Relaxed structures from a DFT study of Sn substituting for Si at the Σ11 (113)[1-10] symmetric tilt grain boundary in fluorite CoSi2

They can include metastable forms and reference structures, such as a clean host or a free molecule. Learned potentials proposed many of the starting structures, and made any amorphous part.

A periodic cell (Co32Si63Sn), relaxed in r2SCAN:
96
Lattice="10.6311 0 0 0 10.6311 0 0 0 10.6311" pbc="T T T"
Si 1.322 1.32 1.324
Si 3.905 1.327 1.329
Sn 6.636 1.322 1.325
Si 9.368 1.326 1.326
Si 1.32 3.991 1.328
Si 3.962 3.995 1.321
Si 9.311 3.994 1.326
Si 6.636 4.056 1.328
Si 1.321 6.636 1.324
Si 3.971 6.641 1.328
Si 6.637 6.637 1.323
Si 9.301 6.641 1.328
Si 6.637 9.224 1.328
Si 1.321 9.292 1.328
Si 3.964 9.277 1.326
Si 9.312 9.277 1.321
Co -0.001 2.659 2.663
Co 5.234 2.725 2.727
Co 2.639 5.32 2.658
Co 7.972 5.317 2.662
Co 0.003 7.957 2.657
Co 5.3 7.96 2.663
Co 2.643 10.617 2.663
Co 8.038 10.553 2.727
Si 1.32 1.326 3.993
Si 3.963 1.318 3.999
Si 9.312 1.321 3.999
Si 1.32 3.983 3.987
Si 3.944 4.018 4.02
Si 6.638 3.995 3.998
Si 9.297 3.988 3.989
Si 1.32 6.642 3.993
Si 3.974 6.637 3.986
Si 6.636 6.641 3.993
Si 9.299 6.635 3.986
Si 1.323 9.289 3.986
Si 3.975 9.296 3.989
Si 6.635 9.277 3.998
Si 9.328 9.265 4.02
Si 6.635 1.327 4.059
Co 2.64 2.655 5.323
Co 7.973 2.66 5.32
Co 5.304 5.32 5.324
Co 10.626 5.313 5.315
Co 2.647 7.964 5.316
Co 7.968 7.957 5.323
Co 0.004 10.622 5.324
Co 5.3 10.617 5.32
Si 1.322 1.321 6.64
Si 3.971 1.325 6.643
Si 6.637 1.32 6.64
Si 9.302 1.326 6.642
Si 1.32 3.99 6.643
Si 3.974 3.983 6.641
Si 6.636 3.991 6.643
Si 9.3 3.983 6.638
Si 1.322 6.635 6.64
Si 3.971 6.641 6.644
Si 6.637 6.636 6.639
Si 9.301 6.642 6.643
Si 1.321 9.292 6.643
Si 3.975 9.288 6.639
Si 6.637 9.291 6.643
Si 9.3 9.289 6.641
Co 0.003 2.655 7.96
Co 5.3 2.659 7.963
Co 2.647 5.312 7.968
Co 7.968 5.32 7.959
Co 5.305 7.956 7.96
Co 10.627 7.964 7.968
Co 2.64 10.622 7.959
Co 7.974 10.617 7.962
Si 6.638 1.326 9.227
Si 1.321 1.325 9.293
Si 3.964 1.321 9.281
Si 9.311 1.317 9.281
Si 1.323 3.983 9.292
Si 3.975 3.987 9.298
Si 6.635 3.994 9.28
Si 9.328 4.018 9.266
Si 1.321 6.641 9.294
Si 3.975 6.634 9.293
Si 6.637 6.641 9.294
Si 9.3 6.637 9.292
Si 1.321 9.289 9.293
Si 3.945 9.265 9.267
Si 6.64 9.277 9.28
Si 9.298 9.296 9.297
Co 2.643 2.659 10.62
Co 8.038 2.724 10.555
Co 0.003 5.32 10.625
Co 5.3 5.317 10.621
Co 2.64 7.957 10.626
Co 7.974 7.96 10.62
Co 0.001 10.618 10.62
Co 5.237 10.552 10.556

A periodic cell (Co60Si119Sn), relaxed in r2SCAN with the first 26 atoms held:
180
Lattice="9.3966 6.233 0 -5.638 6.233 0 0 0 24.167" pbc="T T T"
Si -1.751 3.025 0.036
Si 1.753 2.995 0.038
Si 3.632 9.229 0.038
Si 0.128 9.258 0.036
Si -3.774 4.719 1.103
Si 3.744 4.719 1.103
Si 0.012 4.784 1.135
Si 1.891 11.017 1.135
Si -1.89 6.442 1.382
Si 5.627 6.442 1.382
Si 0.009 0.153 1.489
Si 1.889 6.386 1.489
Si 1.903 6.186 22.574
Si 3.783 12.419 22.574
Si -1.891 6.326 22.694
Si 5.626 6.326 22.694
Co -0.003 2.228 22.853
Co 1.876 8.461 22.853
Si -3.765 4.527 23.04
Si 3.752 4.527 23.04
Si -0.001 4.692 23.037
Si 1.878 10.925 23.037
Co -3.831 6.83 24.094
Co 3.687 6.83 24.094
Co 0.06 6.886 24.142
Co 7.578 6.886 24.142
Co -1.872 4.111 2.027
Co 5.644 4.11 2.027
Co 1.87 4.046 2.05
Co 3.749 10.28 2.051
Si 1.884 1.768 2.28
Si 0 8.035 2.279
Si 3.763 8.002 2.28
Si 7.519 8.034 2.279
Si -0.011 3.496 3.284
Si 3.768 3.493 3.265
Si 1.867 9.728 3.281
Si 5.65 9.726 3.265
Co -1.873 7.448 3.442
Co 5.645 7.448 3.442
Co 0 1.22 3.475
Co 1.878 7.453 3.474
Si -1.87 5.209 4.041
Si 1.879 5.201 4.036
Si 5.642 5.208 4.042
Si 3.761 11.435 4.036
Si -3.75 6.89 4.712
Si -0.004 6.9 4.73
Si 3.768 6.887 4.707
Si 7.514 6.903 4.733
Co -3.749 4.64 5.231
Co 3.761 4.639 5.232
Co 1.879 10.88 5.244
Co 0.003 4.648 5.25
Si -0.001 2.342 5.541
Si -1.87 8.567 5.53
Si 1.876 8.574 5.539
Si 5.648 8.567 5.528
Si -1.877 4.082 6.425
Si 1.886 4.07 6.415
Si 5.636 4.07 6.419
Si 3.766 10.301 6.399
Co 1.888 1.766 6.708
Co -0.002 8.007 6.744
Co 3.765 7.991 6.7
Co 7.516 8.019 6.748
Si 3.754 5.749 7.222
Si -3.749 5.759 7.215
Si 0.019 5.753 7.239
Si 7.525 5.766 7.219
Si 0.008 1.224 7.929
Si -1.881 7.446 7.941
Si 1.889 7.425 7.907
Si 5.634 7.445 7.942
Co 3.777 11.445 8.447
Co -1.87 5.213 8.488
Co 1.897 5.181 8.493
Co 5.628 5.204 8.472
Si 3.768 9.117 8.64
Si -1.881 2.923 8.714
Si 1.903 2.874 8.659
Si -0.014 9.142 8.721
Si -3.678 4.633 9.648
Si 1.839 10.885 9.57
Si 3.854 4.607 9.699
Si -0.06 4.655 9.661
Co 1.905 8.544 9.902
Co 0.04 2.383 9.967
Co -1.905 8.523 10.012
Co 5.607 8.569 9.981
Si -0.025 0.112 10.426
Si 5.652 6.219 10.538
Si 1.884 6.297 10.475
Si -1.888 6.153 10.603
Co 3.796 10.298 10.692
Co 1.888 4.026 10.76
Si 1.871 1.575 10.949
Si -0.006 7.887 10.928
Si 7.525 8.037 10.93
Si 3.763 7.823 10.951
Co 7.581 5.869 11.856
Co 0.071 5.654 11.998
Si 3.629 3.222 12.119
Si 0.097 3.263 12.113
Co -3.82 5.614 12.06
Co 3.706 5.591 12.056
Si 5.525 9.48 12.106
Sn 1.805 9.622 12.163
Si 1.845 1.463 13.219
Si -0.001 7.696 13.213
Si 3.748 7.667 13.236
Si 7.523 7.796 13.179
Si -1.893 6.027 13.46
Si 5.671 6.05 13.483
Si 1.876 6.06 13.572
Si 3.706 12.333 13.565
Co 0 2.216 14.145
Co -1.896 8.363 14.112
Co 5.625 8.393 14.12
Co 1.875 8.337 14.265
Si 3.762 4.439 14.378
Si -3.773 4.46 14.373
Si -0.008 4.484 14.382
Si 1.874 10.594 14.675
Si 1.888 2.743 15.382
Si -1.897 2.76 15.367
Si -0.05 8.963 15.398
Si 3.786 8.97 15.406
Co -1.891 5.04 15.537
Co 1.88 5.011 15.58
Co 5.616 5.035 15.572
Co 3.762 11.273 15.588
Si -0.003 1.061 16.137
Si -1.891 7.276 16.149
Si 5.632 7.282 16.146
Si 1.876 7.245 16.212
Si -3.754 5.587 16.843
Si -0.015 5.588 16.816
Si 3.755 5.582 16.856
Si 7.506 5.624 16.867
Co 7.512 7.86 17.343
Co 1.876 1.607 17.356
Co -0.018 7.836 17.367
Co 3.765 7.839 17.377
Si -1.889 3.929 17.638
Si 1.881 3.908 17.654
Si 5.622 3.912 17.663
Si 3.767 10.146 17.663
Si -0.004 2.189 18.522
Si -1.889 8.414 18.544
Si 1.873 8.42 18.534
Si 5.644 8.417 18.542
Co -0.005 4.497 18.819
Co 1.876 10.729 18.827
Co -3.756 4.483 18.862
Co 3.753 4.478 18.87
Si -3.769 6.738 19.347
Si 7.523 6.744 19.343
Si 0.002 6.736 19.356
Si 3.752 6.732 19.359
Si -1.874 5.053 20.049
Si 1.868 5.052 20.045
Si 3.753 11.286 20.046
Si 5.642 5.053 20.052
Co -0.002 1.069 20.596
Co -1.882 7.288 20.602
Co 1.876 7.299 20.601
Co 5.643 7.29 20.6
Si 3.762 3.343 20.837
Si -0.009 3.384 20.765
Si 1.871 9.615 20.771
Si 5.645 9.579 20.833
Si 1.948 1.623 21.773
Si -0.082 7.878 21.79
Si 3.83 7.856 21.77
Si 7.438 7.878 21.792
Co 1.849 3.907 22.086
Co -1.854 3.959 22.1
Co 5.662 3.958 22.101
Co 3.73 10.14 22.085

A periodic cell (Co60Si119Sn), relaxed in r2SCAN with the first 26 atoms held:
180
Lattice="9.3966 6.233 0 -5.638 6.233 0 0 0 24.167" pbc="T T T"
Si -1.751 3.025 0.036
Si 1.753 2.995 0.038
Si 3.632 9.229 0.038
Si 0.128 9.258 0.036
Si -3.774 4.719 1.103
Si 3.744 4.719 1.103
Si 0.012 4.784 1.135
Si 1.891 11.017 1.135
Si -1.89 6.442 1.382
Si 5.627 6.442 1.382
Si 0.009 0.153 1.489
Si 1.889 6.386 1.489
Si 1.903 6.186 22.574
Si 3.783 12.419 22.574
Si -1.891 6.326 22.694
Si 5.626 6.326 22.694
Co -0.003 2.228 22.853
Co 1.876 8.461 22.853
Si -3.765 4.527 23.04
Si 3.752 4.527 23.04
Si -0.001 4.692 23.037
Si 1.878 10.925 23.037
Co -3.831 6.83 24.094
Co 3.687 6.83 24.094
Co 0.06 6.886 24.142
Co 7.578 6.886 24.142
Co -1.874 4.11 2.026
Co 5.644 4.111 2.029
Co 1.869 4.047 2.05
Co 3.749 10.28 2.051
Si 1.879 1.768 2.28
Si -0.003 8.035 2.279
Si 3.762 8.002 2.281
Si 7.514 8.034 2.278
Si -0.015 3.493 3.278
Si 3.768 3.494 3.265
Si 1.867 9.73 3.283
Si 5.647 9.728 3.269
Co -1.878 7.449 3.442
Co 5.642 7.449 3.445
Co -0.007 1.219 3.473
Co 1.876 7.454 3.472
Si -1.886 5.208 4.04
Si 1.873 5.202 4.036
Si 5.638 5.209 4.044
Si 3.755 11.434 4.037
Si -3.757 6.888 4.707
Si -0.008 6.9 4.726
Si 3.763 6.892 4.712
Si 7.508 6.902 4.736
Co -3.763 4.64 5.239
Co -0.011 4.645 5.238
Co 3.756 4.641 5.233
Co 1.878 10.883 5.248
Si -0.012 2.341 5.537
Si -1.881 8.568 5.528
Si 1.876 8.577 5.536
Si 5.642 8.567 5.536
Si -1.887 4.073 6.423
Si 1.871 4.065 6.4
Si 5.633 4.077 6.42
Si 3.755 10.309 6.419
Co 1.869 1.757 6.703
Co -0.002 8.015 6.734
Co 3.757 8.001 6.711
Co 7.515 8.012 6.753
Si -3.776 5.749 7.232
Si -0.005 5.76 7.216
Si 3.745 5.761 7.213
Si 7.527 5.758 7.235
Si 0 1.208 7.941
Si -1.888 7.43 7.901
Si 5.628 7.449 7.942
Si 1.877 7.451 7.929
Co -1.887 5.202 8.475
Co 1.859 5.201 8.451
Co 5.635 5.213 8.47
Co 3.752 11.43 8.504
Si 1.872 2.871 8.649
Si -1.88 2.917 8.725
Si -0.005 9.149 8.712
Si 3.761 9.117 8.655
Si -0.082 4.632 9.642
Si 3.803 4.617 9.574
Si -3.684 4.631 9.679
Si 1.793 10.885 9.674
Co -1.899 8.482 9.915
Co 0.023 2.343 9.993
Co 1.896 8.606 9.973
Co 5.623 8.569 9.983
Si 1.879 6.324 10.436
Si -0.026 0.077 10.489
Si 5.64 6.21 10.55
Si -1.872 6.155 10.586
Co 1.846 4.055 10.694
Co 3.755 10.263 10.76
Si 1.887 1.57 10.945
Si 0.023 7.895 10.925
Si 3.762 7.866 10.911
Si 7.513 7.971 10.951
Co 3.7 5.817 11.916
Co -3.815 5.591 12.043
Co 0.075 5.661 11.999
Co 7.575 5.66 12.006
Si 0.144 3.26 12.113
Si 1.995 9.501 12.117
Si 5.524 9.468 12.113
Sn 3.832 3.345 12.159
Si 1.88 1.432 13.232
Si 0.04 7.69 13.217
Si 3.752 7.739 13.211
Si 7.527 7.761 13.183
Si -1.863 6 13.45
Si 5.629 6.061 13.49
Si 1.923 6.086 13.57
Si 3.746 12.326 13.56
Co 0.015 2.2 14.131
Co 1.895 8.448 14.141
Co 5.636 8.39 14.122
Co -1.868 8.266 14.242
Si -3.757 4.454 14.375
Si 0.006 4.474 14.379
Si 1.874 10.722 14.376
Si 3.766 4.335 14.657
Si 1.87 2.723 15.405
Si -1.88 2.752 15.364
Si 0.03 8.961 15.402
Si 3.775 8.992 15.384
Co -1.879 5.028 15.544
Co 1.881 5.027 15.585
Co 5.648 5.035 15.57
Co 3.764 11.271 15.564
Si 0.002 1.053 16.138
Si 1.89 7.285 16.142
Si 5.642 7.283 16.14
Si -1.874 7.246 16.227
Si -3.755 5.578 16.839
Si 0.001 5.589 16.826
Si 7.523 5.601 16.823
Si 3.77 5.607 16.885
Co 7.52 7.851 17.341
Co 1.874 1.599 17.376
Co 0.016 7.837 17.373
Co 3.767 7.85 17.352
Si -1.882 3.919 17.642
Si 3.766 10.154 17.644
Si 1.881 3.906 17.664
Si 5.644 3.914 17.661
Si -0.006 2.187 18.53
Si -1.873 8.412 18.549
Si 1.893 8.423 18.532
Si 5.646 8.415 18.533
Co -0.001 4.496 18.825
Co 1.887 10.733 18.823
Co -3.755 4.479 18.858
Co 3.762 4.476 18.866
Si 3.755 6.738 19.347
Si 7.525 6.742 19.338
Si -3.767 6.732 19.359
Si 0.012 6.735 19.359
Si -1.873 5.051 20.049
Si 1.877 5.052 20.046
Si 5.649 5.053 20.049
Si 3.758 11.285 20.044
Co -0.003 1.067 20.6
Co -1.876 7.286 20.603
Co 1.886 7.3 20.601
Co 5.643 7.289 20.595
Si 3.765 3.343 20.837
Si -0.009 3.382 20.769
Si 1.876 9.618 20.768
Si 5.644 9.578 20.83
Si 1.951 1.623 21.772
Si -0.078 7.878 21.789
Si 3.835 7.857 21.773
Si 7.437 7.877 21.79
Co 1.85 3.907 22.085
Co -1.855 3.958 22.1
Co 5.663 3.959 22.099
Co 3.73 10.14 22.085

A periodic cell (Co60Si119Sn), relaxed in r2SCAN with the first 26 atoms held:
180
Lattice="9.3966 6.233 0 -5.638 6.233 0 0 0 24.167" pbc="T T T"
Si -1.751 3.025 0.036
Si 1.753 2.995 0.038
Si 3.632 9.229 0.038
Si 0.128 9.258 0.036
Si -3.774 4.719 1.103
Si 3.744 4.719 1.103
Si 0.012 4.784 1.135
Si 1.891 11.017 1.135
Si -1.89 6.442 1.382
Si 5.627 6.442 1.382
Si 0.009 0.153 1.489
Si 1.889 6.386 1.489
Si 1.903 6.186 22.574
Si 3.783 12.419 22.574
Si -1.891 6.326 22.694
Si 5.626 6.326 22.694
Co -0.003 2.228 22.853
Co 1.876 8.461 22.853
Si -3.765 4.527 23.04
Si 3.752 4.527 23.04
Si -0.001 4.692 23.037
Si 1.878 10.925 23.037
Co -3.831 6.83 24.094
Co 3.687 6.83 24.094
Co 0.06 6.886 24.142
Co 7.578 6.886 24.142
Co -1.873 4.111 2.027
Co 5.644 4.111 2.028
Co 3.748 10.279 2.049
Co 1.87 4.047 2.051
Si 1.882 1.769 2.282
Si -0.002 8.035 2.28
Si 3.761 8.002 2.283
Si 7.515 8.035 2.279
Si -0.013 3.496 3.281
Si 3.768 3.495 3.268
Si 1.867 9.728 3.281
Si 5.646 9.725 3.265
Co -1.875 7.45 3.445
Co 5.642 7.448 3.445
Co -0.004 1.222 3.474
Co 1.876 7.453 3.476
Si -1.881 5.21 4.041
Si 1.877 5.202 4.037
Si 5.64 5.208 4.043
Si 3.755 11.436 4.032
Si -3.754 6.89 4.712
Si -0.008 6.904 4.735
Si 3.764 6.891 4.714
Si 7.51 6.903 4.735
Co -3.764 4.638 5.229
Co -0.004 4.649 5.244
Co 3.759 4.641 5.236
Co 1.88 10.88 5.243
Si -0.007 2.343 5.539
Si -1.878 8.567 5.534
Si 1.873 8.576 5.541
Si 5.642 8.567 5.535
Si -1.888 4.074 6.411
Si 1.878 4.068 6.405
Si 5.637 4.077 6.416
Si 3.758 10.305 6.414
Co 1.872 1.763 6.707
Co 3.756 7.997 6.714
Co -0.005 8.016 6.751
Co 7.518 8.016 6.751
Si -3.781 5.757 7.213
Si 0.001 5.76 7.228
Si 3.755 5.754 7.228
Si 7.534 5.761 7.225
Si 0.003 1.216 7.941
Si 1.88 7.445 7.932
Si 5.632 7.45 7.939
Si -1.892 7.453 7.937
Co -1.902 5.214 8.445
Co 1.876 5.185 8.47
Co 5.65 5.213 8.459
Co 3.758 11.435 8.49
Si -1.88 2.929 8.718
Si 1.872 2.888 8.654
Si 3.766 9.117 8.657
Si -0.011 9.163 8.718
Si -0.09 4.647 9.628
Si -3.685 4.629 9.663
Si 3.845 4.637 9.655
Si 1.812 10.881 9.655
Co 0.033 2.367 9.983
Co -1.932 8.574 9.976
Co 1.902 8.601 9.978
Co 5.628 8.562 9.983
Si 1.843 6.334 10.397
Si -0.016 0.087 10.474
Si -1.922 6.212 10.512
Si 5.69 6.2 10.539
Co 3.764 10.266 10.746
Co 1.874 4.067 10.777
Si 3.771 7.812 10.906
Si -0.021 7.972 10.904
Si 7.528 7.982 10.944
Si 1.874 1.606 10.957
Co -0.063 5.693 11.781
Co 3.848 5.62 11.88
Co -3.835 5.611 12.047
Co 7.612 5.675 11.992
Si 0.056 3.302 12.121
Si 3.696 3.268 12.106
Si 1.999 9.519 12.099
Si 5.53 9.482 12.101
Si -0.022 7.852 13.142
Si 1.873 1.468 13.215
Si 3.784 7.781 13.176
Si 7.532 7.757 13.178
Si -1.85 6.03 13.449
Sn 1.852 5.954 13.422
Si 5.641 6.042 13.46
Si 3.754 12.329 13.564
Co 0.008 2.179 14.143
Co -1.891 8.371 14.126
Co 5.646 8.394 14.111
Co 1.889 8.488 14.12
Si -3.755 4.465 14.365
Si 1.881 10.743 14.362
Si 3.799 4.356 14.533
Si -0.04 4.356 14.585
Si -1.903 2.741 15.376
Si 1.888 2.709 15.408
Si 0.014 8.977 15.376
Si 3.772 8.988 15.376
Co -1.898 5.04 15.559
Co 5.651 5.046 15.554
Co 3.763 11.266 15.566
Co 1.884 4.975 15.68
Si 0.001 1.043 16.147
Si 1.887 7.292 16.143
Si 5.637 7.285 16.137
Si -1.88 7.275 16.151
Si -3.761 5.577 16.844
Si 7.521 5.6 16.819
Si -0.012 5.606 16.858
Si 3.776 5.592 16.872
Co 3.766 7.847 17.349
Co 7.517 7.849 17.345
Co -0.001 7.854 17.346
Co 1.88 1.589 17.371
Si 5.638 3.925 17.648
Si 3.765 10.15 17.642
Si -1.889 3.919 17.652
Si 1.886 3.886 17.695
Si -0.002 2.183 18.529
Si -1.875 8.411 18.54
Si 1.884 8.422 18.52
Si 5.643 8.413 18.534
Co -0.007 4.493 18.836
Co 1.884 10.732 18.817
Co -3.76 4.476 18.863
Co 3.768 4.476 18.874
Si 0.008 6.74 19.343
Si 3.753 6.737 19.343
Si 7.524 6.741 19.34
Si -3.766 6.73 19.359
Si 1.876 5.052 20.048
Si 3.754 11.284 20.044
Si -1.877 5.051 20.053
Si 5.652 5.053 20.05
Co -0.003 1.065 20.6
Co -1.875 7.287 20.6
Co 1.881 7.302 20.594
Co 5.641 7.288 20.596
Si 3.767 3.341 20.838
Si -0.009 3.378 20.773
Si 1.874 9.617 20.765
Si 5.643 9.576 20.833
Si 1.951 1.623 21.77
Si -0.078 7.878 21.789
Si 3.831 7.856 21.77
Si 7.437 7.877 21.789
Co 1.851 3.907 22.086
Co -1.856 3.957 22.102
Co 5.664 3.959 22.101
Co 3.729 10.14 22.085

A periodic cell (Co60Si119Sn), relaxed in r2SCAN with the first 26 atoms held:
180
Lattice="9.3966 6.233 0 -5.638 6.233 0 0 0 24.167" pbc="T T T"
Si -1.751 3.025 0.036
Si 1.753 2.995 0.038
Si 3.632 9.229 0.038
Si 0.128 9.258 0.036
Si -3.774 4.719 1.103
Si 3.744 4.719 1.103
Si 0.012 4.784 1.135
Si 1.891 11.017 1.135
Si -1.89 6.442 1.382
Si 5.627 6.442 1.382
Si 0.009 0.153 1.489
Si 1.889 6.386 1.489
Si 1.903 6.186 22.574
Si 3.783 12.419 22.574
Si -1.891 6.326 22.694
Si 5.626 6.326 22.694
Co -0.003 2.228 22.853
Co 1.876 8.461 22.853
Si -3.765 4.527 23.04
Si 3.752 4.527 23.04
Si -0.001 4.692 23.037
Si 1.878 10.925 23.037
Co -3.831 6.83 24.094
Co 3.687 6.83 24.094
Co 0.06 6.886 24.142
Co 7.578 6.886 24.142
Co -1.873 4.109 2.028
Co 5.644 4.109 2.029
Co 1.87 4.045 2.052
Co 3.749 10.278 2.051
Si 1.88 1.766 2.284
Si -0.002 8.032 2.281
Si 3.761 7.999 2.284
Si 7.514 8.032 2.28
Si -0.013 3.489 3.282
Si 3.768 3.489 3.268
Si 1.867 9.722 3.283
Si 5.647 9.721 3.268
Co -1.876 7.443 3.445
Co 5.641 7.442 3.447
Co -0.006 1.214 3.476
Co 1.876 7.447 3.476
Si -1.882 5.2 4.046
Si 1.875 5.193 4.042
Si 5.638 5.2 4.048
Si 3.754 11.426 4.041
Si -3.756 6.877 4.708
Si -0.007 6.89 4.732
Si 3.762 6.879 4.714
Si 7.508 6.89 4.736
Co -3.761 4.628 5.24
Co -0.007 4.636 5.249
Co 3.757 4.629 5.242
Co 1.876 10.869 5.25
Si -0.011 2.33 5.542
Si -1.877 8.555 5.534
Si 1.873 8.563 5.544
Si 5.639 8.555 5.538
Si -1.886 4.059 6.426
Si 1.876 4.052 6.411
Si 5.633 4.06 6.426
Si 3.756 10.287 6.417
Co 1.873 1.743 6.704
Co -0.003 7.995 6.748
Co 3.755 7.978 6.715
Co 7.511 7.996 6.753
Si -3.772 5.733 7.233
Si 0.003 5.739 7.237
Si 3.748 5.735 7.236
Si 7.522 5.74 7.238
Si 0 1.191 7.934
Si -1.891 7.415 7.919
Si 1.88 7.423 7.939
Si 5.627 7.424 7.943
Co -1.887 5.183 8.485
Co 1.872 5.172 8.482
Co 5.635 5.187 8.483
Co 3.754 11.409 8.491
Si 1.878 2.853 8.65
Si -1.889 2.898 8.724
Si -0.011 9.13 8.72
Si 3.759 9.092 8.66
Si -3.686 4.599 9.677
Si -0.076 4.618 9.657
Si 3.834 4.594 9.667
Si 1.801 10.858 9.662
Co 0.023 2.334 9.979
Co -1.912 8.484 9.966
Co 5.609 8.524 9.992
Co 1.899 8.579 9.98
Si -0.035 0.058 10.467
Si 1.859 6.291 10.46
Si -1.873 6.135 10.59
Si 5.646 6.16 10.582
Co 1.878 3.999 10.731
Co 3.754 10.249 10.75
Si 1.868 1.533 10.922
Si 3.753 7.799 10.928
Si 0.002 7.936 10.925
Si 7.517 7.95 10.931
Co 3.677 5.629 11.912
Si 3.603 3.11 12.034
Co -3.833 5.585 12.025
Co 0.07 5.651 11.971
Co 7.597 5.663 11.997
Si 0.139 3.258 12.103
Si 2 9.498 12.106
Si 5.501 9.454 12.101
Si 1.854 1.438 13.2
Si 3.749 7.693 13.199
Si 0.004 7.781 13.162
Si 7.552 7.809 13.161
Si -1.874 5.998 13.416
Si 5.759 6.11 13.472
Si 1.789 6.158 13.569
Si 3.745 12.333 13.564
Co 0.011 2.215 14.124
Co -1.895 8.24 14.115
Co 1.893 8.45 14.12
Co 5.636 8.38 14.103
Sn 3.773 4.485 14.289
Si -3.758 4.452 14.353
Si -0.025 4.483 14.37
Si 1.913 10.716 14.383
Si 1.856 2.731 15.396
Si -1.887 2.767 15.362
Si 0.03 8.963 15.388
Si 3.777 9 15.367
Co -1.898 5.046 15.531
Co 1.79 5.07 15.619
Co 5.741 5.07 15.607
Co 3.786 11.283 15.567
Si 0.006 1.069 16.133
Si 1.879 7.31 16.145
Si 5.652 7.306 16.149
Si -1.883 7.285 16.172
Si -3.749 5.595 16.843
Si -0.04 5.616 16.838
Si 7.558 5.624 16.844
Si 3.77 5.621 16.886
Co 3.765 7.867 17.346
Co 7.53 7.876 17.343
Co 1.882 1.616 17.367
Co -0.004 7.862 17.362
Si -1.886 3.94 17.637
Si 3.771 10.165 17.641
Si 1.877 3.926 17.654
Si 5.646 3.935 17.654
Si 0.004 2.201 18.53
Si -1.878 8.424 18.546
Si 1.884 8.434 18.525
Si 5.647 8.425 18.532
Co -0.006 4.508 18.828
Co 1.893 10.741 18.828
Co -3.754 4.49 18.86
Co 3.761 4.484 18.863
Si 0.008 6.749 19.349
Si 3.754 6.748 19.339
Si 7.528 6.753 19.335
Si -3.766 6.745 19.352
Si 1.874 5.058 20.044
Si 5.65 5.058 20.046
Si 3.762 11.292 20.048
Si -1.875 5.059 20.054
Co -0.001 1.072 20.599
Co -1.877 7.293 20.602
Co 1.884 7.305 20.596
Co 5.642 7.294 20.592
Si 3.765 3.349 20.834
Si -0.009 3.388 20.768
Si 1.875 9.621 20.768
Si 5.644 9.583 20.829
Si 1.952 1.626 21.773
Si -0.078 7.88 21.788
Si 3.833 7.858 21.771
Si 7.437 7.878 21.789
Co 1.85 3.91 22.084
Co -1.855 3.958 22.101
Co 5.663 3.961 22.098
Co 3.73 10.141 22.086
